Relaxed point defects in Mg2GeS4 (Pnma)

Each is one defect in a periodic cell, named by the atoms that it adds and removes. Nearby atoms may have rearranged, and its site needn't be the most stable one. Unless it was free, the lattice is the bulk crystal's, which may come from another functional.

Rb in place of one Mg atom (Ge8Mg15RbS32, charge +1), relaxed in r2SCAN:
56
Lattice="0 7.4636 -6.0233 0 7.4636 6.0233 12.8275 0 0" pbc="T T T"
S 5.711 5.58 -4.471
S 8.661 7.299 -4.515
S 12.075 5.599 -4.391
S 5.187 9.329 -4.309
S 2.875 6.85 -3.914
Ge 1.271 5.405 -3.498
Mg 9.965 5.559 -3.012
Mg 6.482 7.48 -2.966
Mg 6.5 3.737 -2.908
Mg 3.042 9.274 -2.85
Ge 11.549 9.409 -2.543
S 0.798 9.466 -1.658
S 10.468 3.161 -1.612
S 7.663 5.609 -1.618
S 10.632 7.619 -1.579
S 4.242 3.598 -1.504
S 7.32 9.383 -1.467
S 4.296 11.083 -1.456
S 7.204 1.806 -1.385
S 4.37 7.621 -1.366
S 10.566 11.081 -1.449
S 1.143 5.565 -1.305
Ge 5.152 1.839 -0.483
Ge 5.345 9.355 -0.434
Mg 12.578 3.794 -0.189
Mg 12.813 7.532 -0.222
Mg 3.386 5.563 -0.021
Mg 9.318 9.277 0.041
Mg 12.661 11.195 0.064
Mg 9.116 1.943 0.218
Mg 3.733 12.959 0.175
Rb 0.975 0.69 0.421
Ge 7.678 13.012 0.543
Ge 7.462 5.664 0.562
S 11.715 5.655 1.211
S 11.576 9.222 1.219
S 2.127 11.245 1.219
S 11.337 2.124 1.334
S 2.044 7.341 1.388
S 2.022 3.852 1.543
S 8.408 3.898 1.538
S 5.437 5.632 1.515
S 8.502 7.354 1.585
S 8.654 11.295 1.557
S 5.313 9.377 1.754
Ge 0.876 5.626 2.179
Mg 3.018 9.315 2.807
Mg 9.813 5.445 2.938
Mg 6.355 3.779 3.05
Mg 6.34 7.435 3.087
Ge 11.832 9.21 3.374
S 0.942 9.851 4.039
S 11.422 7.048 4.314
S 7.631 5.623 4.376
S 0.364 5.982 4.368
S 4.118 7.552 4.57

Rb in place of one Mg atom (Ge8Mg15RbS32, charge +3), loosely relaxed in r2SCAN:
56
Lattice="0 7.4636 -6.0233 0 7.4636 6.0233 12.8275 0 0" pbc="T T T"
S 5.54 5.628 -4.512
S 2.02 7.228 -4.467
S 8.513 7.379 -4.528
S 5.19 9.374 -4.368
S 11.86 4.768 -3.44
Ge 1.375 5.478 -3.363
Mg 6.381 3.749 -3.014
Mg 6.373 7.534 -3.017
Mg 3.022 9.303 -3.028
Mg 9.549 5.868 -2.87
Ge 11.658 9.541 -2.572
S 11.514 3.591 -1.82
S 0.887 9.368 -1.697
S 7.471 5.609 -1.643
S 10.664 7.768 -1.619
S 7.263 1.938 -1.451
S 4.18 3.57 -1.547
S 4.308 7.656 -1.529
S 7.313 9.402 -1.522
S 4.242 11.126 -1.488
S 10.846 11.268 -1.388
S 1.426 5.52 -1.212
Ge 5.234 1.899 -0.532
Ge 5.302 9.401 -0.543
Mg 0.031 7.43 -0.251
Mg 3.661 5.649 -0.066
Mg 9.3 9.412 0.018
Mg 3.563 13.147 0.026
Mg 0.102 10.8 0.133
Mg 9.136 1.925 0.178
Mg 0.219 3.801 0.273
Rb 11.667 14.115 0.414
Ge 7.507 5.666 0.542
Ge 7.533 13.06 0.515
S 2.231 7.507 1.223
S 11.638 9.106 1.23
S 11.521 2.137 1.258
S 8.563 7.368 1.448
S 2.162 11.279 1.42
S 8.551 3.939 1.504
S 5.522 5.652 1.535
S 11.982 5.705 1.474
S 2.29 3.993 1.614
S 5.353 9.354 1.645
S 8.605 11.398 1.561
Ge 1.244 5.838 2.24
Mg 3.171 9.232 2.858
Mg 6.371 3.779 3.013
Mg 9.817 5.626 2.976
Mg 6.489 7.505 3.031
Ge 11.785 8.914 3.376
S 10.105 7.922 4.232
S 1.014 8.398 4.338
S 7.603 5.614 4.359
S 1.208 6.335 4.438
S 4.326 7.581 4.508

Rb in place of one Mg atom (Ge8Mg15RbS32, atomic moments summing to 0.7 μB), relaxed in r2SCAN:
56
Lattice="0 7.4636 -6.0233 0 7.4636 6.0233 12.8275 0 0" pbc="T T T"
Rb 12.459 7.367 -5.84
S 8.649 7.333 -4.528
S 2.359 7.146 -4.364
S 5.231 9.33 -4.368
Ge 1.312 5.422 -3.463
Mg 6.441 7.483 -3.035
Mg 2.999 9.287 -3.039
Mg 9.839 5.595 -2.924
Ge 11.652 9.458 -2.431
S 7.551 5.601 -1.694
S 0.896 9.29 -1.588
S 7.243 1.89 -1.475
S 4.233 3.606 -1.537
S 4.325 7.592 -1.499
S 10.701 7.643 -1.534
S 7.344 9.346 -1.509
S 4.306 11.043 -1.521
S 10.64 3.67 -1.418
S 10.721 11.181 -1.364
S 1.349 12.907 -1.408
S 1.275 5.596 -1.278
Ge 5.225 1.88 -0.542
Ge 5.324 9.325 -0.53
Mg 0.07 3.761 -0.083
Mg 9.263 1.946 0.003
Mg 3.485 5.584 -0.03
Mg 0.052 7.461 -0.049
Mg 9.353 9.357 0.029
Mg 0.167 11.131 -0.034
Mg 3.521 13.047 -0.043
Ge 7.482 5.633 0.496
Ge 7.611 13.067 0.52
S 11.607 9.306 1.288
S 2.148 3.78 1.448
S 2.299 11.229 1.439
S 5.584 13.094 1.447
S 11.401 2.374 1.469
S 8.494 3.917 1.495
S 5.482 5.612 1.495
S 2.177 7.297 1.478
S 8.509 7.344 1.452
S 8.573 11.327 1.535
S 11.971 5.692 1.577
S 5.276 9.327 1.661
S 12.036 12.467 1.894
Ge 1.218 5.535 2.464
Mg 2.967 9.275 2.949
Mg 6.397 3.746 3.005
Mg 9.837 5.612 3.007
Mg 6.42 7.476 3.02
Mg 6.386 11.208 2.992
Ge 11.601 9.427 3.504
S 10.252 7.84 4.228
S 7.605 5.604 4.349
S 0.832 9.485 4.299
S 4.253 7.595 4.5

Rb in place of one Mg atom (Ge8Mg15RbS32, charge +2, atomic moments summing to 0.7 μB), relaxed in r2SCAN:
56
Lattice="0 7.4636 -6.0233 0 7.4636 6.0233 12.8275 0 0" pbc="T T T"
S 5.578 5.677 -4.457
S 11.876 5.668 -4.401
S 8.655 7.41 -4.418
S 5.398 9.33 -4.412
Rb 2.479 8.394 -3.744
Ge 0.786 5.045 -3.26
Mg 6.428 3.776 -3.006
Mg 6.425 11.115 -3.032
Mg 6.512 7.528 -2.927
Mg 9.796 5.663 -2.826
Ge 11.619 9.401 -2.353
S 7.593 5.602 -1.6
S 4.193 10.913 -1.635
S 7.415 1.945 -1.53
S 4.307 3.661 -1.494
S 0.847 1.839 -1.433
S 10.767 3.712 -1.394
S 1.255 5.79 -1.352
S 4.457 7.427 -1.409
S 10.63 7.646 -1.403
S 7.315 9.39 -1.42
S 0.766 9.472 -1.377
S 10.554 11.153 -1.438
S 0.785 13.139 -1.367
Mg 4.859 12.989 -0.728
Ge 5.245 9.295 -0.552
Ge 5.437 1.992 -0.528
S 2.296 13.585 -0.11
Mg 12.486 0.066 -0.008
Mg 9.362 1.978 0.122
Mg 0.038 3.783 0.12
Mg 3.629 5.617 0.062
Mg 12.73 7.603 0.086
Mg 9.289 9.379 0.093
Mg 12.577 11.146 0.106
Ge 7.563 5.63 0.584
Ge 7.65 13.145 0.664
S 11.696 1.923 1.457
S 2.214 4.012 1.462
S 8.59 7.361 1.546
S 2.153 7.472 1.484
S 11.518 9.355 1.468
S 8.587 3.913 1.581
S 5.579 5.627 1.617
S 11.938 5.672 1.595
S 1.938 11.168 1.582
S 8.608 11.386 1.601
S 5.214 9.43 1.652
Ge 1.196 5.7 2.345
Mg 6.489 7.637 2.916
Mg 9.792 5.637 3.065
Mg 3.008 9.366 3.053
Ge 11.62 9.373 3.643
S 7.4 5.661 4.488
S 4.341 7.763 4.467
S 10.507 7.671 4.574

Rb in place of one Mg atom (Ge16Mg31RbS64, charge -1), loosely relaxed in r2SCAN:
112
Lattice="0 -7.4636 -12.0466 0 7.4636 -12.0466 12.8275 -7.4636 0" pbc="T T T"
Ge 1.125 -1.988 -21.669
Mg 6.424 -3.729 -21.081
Ge 11.58 -5.598 -20.521
S 7.656 -1.908 -19.735
S 10.569 -7.35 -19.577
S 4.275 -3.858 -19.586
S 10.568 -3.846 -19.576
S 7.283 -5.599 -19.539
S 1.204 -1.848 -19.472
S 4.622 -0.018 -19.399
S 0.657 1.865 -19.427
Ge 5.259 -5.601 -18.597
Mg 12.713 -7.496 -18.079
Mg 0.051 -3.72 -18.108
Mg 12.713 -3.702 -18.079
Mg 3.478 -1.848 -18.076
Mg 9.33 -5.598 -18.025
Ge 7.557 -1.861 -17.546
S 11.582 -5.599 -16.712
S 11.927 -9.357 -16.57
S 8.565 -7.605 -16.556
S 2.157 -3.579 -16.57
S 8.565 -3.591 -16.557
S 2.117 -0.097 -16.638
S 5.553 -1.892 -16.549
S 5.224 -5.598 -16.407
Ge 1.133 -1.827 -15.63
Mg 6.434 -7.462 -15.061
Mg 2.987 -5.6 -15.052
Mg 6.434 -3.733 -15.062
Mg 6.453 0.002 -15.053
Mg 2.969 1.865 -15.132
Mg 9.869 -9.327 -15.041
Mg 9.869 -1.871 -15.042
Ge 11.634 -5.599 -14.536
S 7.621 -9.339 -13.714
S 7.621 -1.857 -13.714
S 10.689 -11.327 -13.559
S 0.89 -5.6 -13.568
S 7.39 -5.597 -13.633
S 4.287 0.146 -13.586
S 10.688 0.129 -13.56
S 0.862 1.864 -13.646
S 4.288 3.584 -13.585
S 4.322 -7.324 -13.539
S 10.67 -7.343 -13.537
S 4.321 -3.872 -13.541
S 10.67 -3.855 -13.537
S 1.187 -1.831 -13.454
S 7.328 1.865 -13.496
S 1.187 5.56 -13.454
Ge 5.398 -5.597 -12.597
Ge 5.295 1.864 -12.57
Mg 12.808 -11.139 -12.075
Mg 3.474 -9.439 -12.104
Mg 12.821 -7.439 -12.087
Mg 12.821 -3.76 -12.088
Mg 3.473 -1.759 -12.104
Mg 12.805 -0.061 -12.075
Mg 9.36 -5.598 -12.016
Mg 9.419 1.865 -11.998
Ge 7.577 -9.357 -11.523
Ge 7.577 -1.838 -11.522
S 2.103 -7.857 -10.766
S 2.106 -3.344 -10.765
S 11.686 -13.062 -10.679
S 11.632 -5.6 -10.713
S 5.556 -9.33 -10.568
S 8.637 -7.649 -10.555
S 8.637 -3.546 -10.555
S 5.556 -1.864 -10.568
S 2.109 0.009 -10.577
S 2.109 3.717 -10.578
S 8.57 -11.091 -10.532
S 11.91 -9.272 -10.534
S 5.685 -5.598 -10.459
S 11.909 -1.929 -10.534
S 8.57 -0.104 -10.531
S 5.255 1.866 -10.381
Ge 1.127 -1.75 -9.622
Rb 2.974 -5.603 -9.106
Mg 2.979 1.864 -9.059
Mg 9.889 -9.333 -9.017
Mg 6.545 -7.49 -9.012
Mg 6.543 -3.705 -9.012
Mg 9.888 -1.864 -9.016
Mg 6.424 -0.003 -9.035
Ge 11.706 -5.6 -8.521
S 7.655 -1.824 -7.689
S 0.907 1.865 -7.571
S 10.725 -7.341 -7.526
S 7.443 -5.597 -7.506
S 10.725 -3.858 -7.527
S 4.274 0.122 -7.541
S 4.618 -3.716 -7.354
S 1.204 -1.887 -7.425
Ge 5.432 -5.598 -6.505
Mg 0.051 -0.013 -6.061
Mg 9.445 -5.598 -5.989
Mg 3.477 -1.887 -6.03
Ge 7.555 -1.869 -5.499
S 11.697 -5.599 -4.685
S 2.117 -3.639 -4.592
S 11.926 -9.305 -4.523
S 8.578 -7.595 -4.52
S 8.576 -3.599 -4.521
S 5.552 -1.839 -4.502
S 2.157 -0.156 -4.524
S 5.301 -5.597 -4.307
Ge 1.134 -1.909 -3.583
Mg 6.452 -3.734 -3.006
Ge 11.707 -5.599 -2.493
